Relaxed structures from a DFT study of these cases:
- Hf(NO3)4 adsorbed on bare TiN(100)
- the reaction Hf(NO3)4 → HfN3O9* + NO3* (in which further bonds part too) on bare TiN(100)

They can include metastable forms and reference structures, such as a clean host or a free molecule. Learned potentials proposed many of the starting structures, and made any amorphous part.

A slab (HfN56O12Ti52), relaxed in r2SCAN+rVV10 with the first 52 atoms held:
121
Lattice="10.77 0 0 0 10.77 0 0 0 27.5" pbc="T T F"
N 0 0 6
Ti 2.071 0.414 6
N 4.142 0.828 6
Ti 6.214 1.243 6
N 8.285 1.657 6
Ti 10.356 2.071 6
N 1.657 2.485 6
Ti 3.728 2.9 6
N 5.799 3.314 6
Ti 7.87 3.728 6
N 9.942 4.142 6
Ti 1.243 4.557 6
N 3.314 4.971 6
Ti 5.385 5.385 6
N 7.456 5.799 6
Ti 9.527 6.214 6
N 0.828 6.628 6
Ti 2.9 7.042 6
N 4.971 7.456 6
Ti 7.042 7.87 6
N 9.113 8.285 6
Ti 0.414 8.699 6
N 2.485 9.113 6
Ti 4.557 9.527 6
N 6.628 9.942 6
Ti 8.699 10.356 6
Ti 0 0 8.112
N 2.071 0.414 8.112
Ti 4.142 0.828 8.112
N 6.214 1.243 8.112
Ti 8.285 1.657 8.112
N 10.356 2.071 8.112
Ti 1.657 2.485 8.112
N 3.728 2.9 8.112
Ti 5.799 3.314 8.112
N 7.87 3.728 8.112
Ti 9.942 4.142 8.112
N 1.243 4.557 8.112
Ti 3.314 4.971 8.112
N 5.385 5.385 8.112
Ti 7.456 5.799 8.112
N 9.527 6.214 8.112
Ti 0.828 6.628 8.112
N 2.9 7.042 8.112
Ti 4.971 7.456 8.112
N 7.042 7.87 8.112
Ti 9.113 8.285 8.112
N 0.414 8.699 8.112
Ti 2.485 9.113 8.112
N 4.557 9.527 8.112
Ti 6.628 9.942 8.112
N 8.699 10.356 8.112
N 0.002 0.001 10.233
Ti 2.067 0.431 10.232
Ti 6.207 1.247 10.226
Ti 10.377 2.075 10.245
Ti 3.695 2.875 10.224
Ti 7.9 3.714 10.226
Ti 1.227 4.519 10.23
N 3.309 4.965 10.244
Ti 5.389 5.378 10.228
N 7.46 5.798 10.247
Ti 9.53 6.214 10.236
Ti 2.894 7.05 10.232
N 4.974 7.455 10.239
Ti 7.058 7.876 10.233
Ti 0.42 8.707 10.227
Ti 4.539 9.536 10.214
N 6.628 9.944 10.24
Ti 8.708 10.376 10.228
N 4.142 0.826 10.254
N 8.287 1.66 10.26
N 1.656 2.483 10.254
N 5.795 3.311 10.251
N 9.942 4.143 10.264
N 0.83 6.621 10.251
N 9.118 8.29 10.26
N 2.484 9.116 10.259
Ti 5.797 3.315 12.242
Ti 3.311 4.967 12.234
Ti 7.452 5.808 12.245
Ti 0.832 6.645 12.245
Ti 4.977 7.448 12.231
Ti 6.631 9.942 12.229
N 2.059 0.415 12.277
N 10.37 2.048 12.292
N 7.841 3.744 12.301
N 1.246 4.562 12.348
Ti 9.124 8.297 12.332
N 0.439 8.687 12.32
N 4.585 9.502 12.294
N 8.677 10.372 12.308
Ti 0.002 10.729 12.282
Ti 4.132 0.809 12.353
N 6.205 1.243 12.361
Ti 8.249 1.669 12.405
N 3.722 2.902 12.353
Ti 9.931 4.167 12.416
N 5.384 5.382 12.38
N 9.531 6.222 12.374
N 2.909 7.034 12.381
N 7.04 7.875 12.38
Ti 2.511 9.109 12.366
Ti 1.666 2.468 12.641
O 3.927 0.507 14.406
O 8.493 1.904 14.37
O 1.438 2.357 14.395
O 9.751 3.872 14.365
O 2.653 9.462 14.406
O 9.319 8.79 14.497
O 10.508 10.672 14.45
N 9.58 9.887 15.019
N 3.136 10.484 15.026
N 8.656 3.204 15.085
Hf 10.415 2.047 15.219
O 9.057 10.303 16.021
O 2.862 10.67 16.18
O 0.26 3.38 16.884
O 0.089 1.262 17.186
N 0.433 2.412 17.705
O 0.846 2.527 18.81

A slab (HfN56O12Ti52), relaxed in r2SCAN+rVV10 with the first 52 atoms held:
121
Lattice="10.77 0 0 0 10.77 0 0 0 27.5" pbc="T T F"
N 0 0 6
Ti 2.071 0.414 6
N 4.142 0.828 6
Ti 6.214 1.243 6
N 8.285 1.657 6
Ti 10.356 2.071 6
N 1.657 2.485 6
Ti 3.728 2.9 6
N 5.799 3.314 6
Ti 7.87 3.728 6
N 9.942 4.142 6
Ti 1.243 4.557 6
N 3.314 4.971 6
Ti 5.385 5.385 6
N 7.456 5.799 6
Ti 9.527 6.214 6
N 0.828 6.628 6
Ti 2.9 7.042 6
N 4.971 7.456 6
Ti 7.042 7.87 6
N 9.113 8.285 6
Ti 0.414 8.699 6
N 2.485 9.113 6
Ti 4.557 9.527 6
N 6.628 9.942 6
Ti 8.699 10.356 6
Ti 0 0 8.112
N 2.071 0.414 8.112
Ti 4.142 0.828 8.112
N 6.214 1.243 8.112
Ti 8.285 1.657 8.112
N 10.356 2.071 8.112
Ti 1.657 2.485 8.112
N 3.728 2.9 8.112
Ti 5.799 3.314 8.112
N 7.87 3.728 8.112
Ti 9.942 4.142 8.112
N 1.243 4.557 8.112
Ti 3.314 4.971 8.112
N 5.385 5.385 8.112
Ti 7.456 5.799 8.112
N 9.527 6.214 8.112
Ti 0.828 6.628 8.112
N 2.9 7.042 8.112
Ti 4.971 7.456 8.112
N 7.042 7.87 8.112
Ti 9.113 8.285 8.112
N 0.414 8.699 8.112
Ti 2.485 9.113 8.112
N 4.557 9.527 8.112
Ti 6.628 9.942 8.112
N 8.699 10.356 8.112
Ti 2.064 0.388 10.208
Ti 6.202 1.216 10.24
N 8.28 1.668 10.235
Ti 10.359 2.058 10.249
N 1.655 2.493 10.234
Ti 3.734 2.865 10.229
N 5.803 3.303 10.244
Ti 7.882 3.735 10.219
Ti 1.227 4.58 10.222
N 3.313 4.964 10.239
Ti 5.384 5.374 10.215
N 7.457 5.804 10.235
Ti 9.543 6.214 10.213
N 0.826 6.639 10.241
Ti 2.879 7.052 10.211
N 4.973 7.456 10.243
Ti 7.065 7.897 10.224
Ti 4.547 9.539 10.234
Ti 8.714 10.354 10.198
N 0 0.002 10.288
N 4.143 0.821 10.289
N 9.943 4.14 10.259
N 9.122 8.287 10.273
Ti 0.41 8.71 10.314
N 2.481 9.103 10.286
N 6.623 9.94 10.283
N 2.018 0.499 12.138
N 8.702 10.463 12.113
Ti 8.279 1.688 12.232
Ti 1.656 2.504 12.226
Ti 5.791 3.306 12.243
Ti 3.329 4.963 12.224
Ti 7.45 5.776 12.22
Ti 4.99 7.435 12.228
Ti 9.958 4.15 12.336
N 1.273 4.546 12.327
N 9.505 6.212 12.271
Ti 0.836 6.576 12.307
N 2.916 7.004 12.319
N 7.034 7.833 12.325
N 4.599 9.491 12.341
Ti 4.144 0.817 12.446
N 6.205 1.238 12.41
N 10.353 2.085 12.428
N 3.725 2.891 12.387
N 7.861 3.735 12.372
N 5.385 5.371 12.375
Ti 9.061 8.255 12.411
Ti 2.533 9.088 12.446
Ti 6.629 9.945 12.443
Ti 10.745 0.053 12.528
N 0.416 8.693 12.558
N 8.665 9.307 14.106
N 2.527 10.192 14.141
O 3.505 0.258 14.406
O 7.45 9.731 14.378
O 9.694 10.242 14.447
O 10.163 4.633 14.486
O 0.568 6.526 14.451
O 2.582 8.839 14.604
O 1.254 10.646 14.559
O 9.117 8.084 14.672
Hf 0.389 8.771 14.981
N 10.5 5.676 15.078
O 10.125 5.971 16.178
O 1.259 7.993 16.845
O 10.482 9.471 16.933
N 0.507 8.706 17.615
O 0.542 8.672 18.799
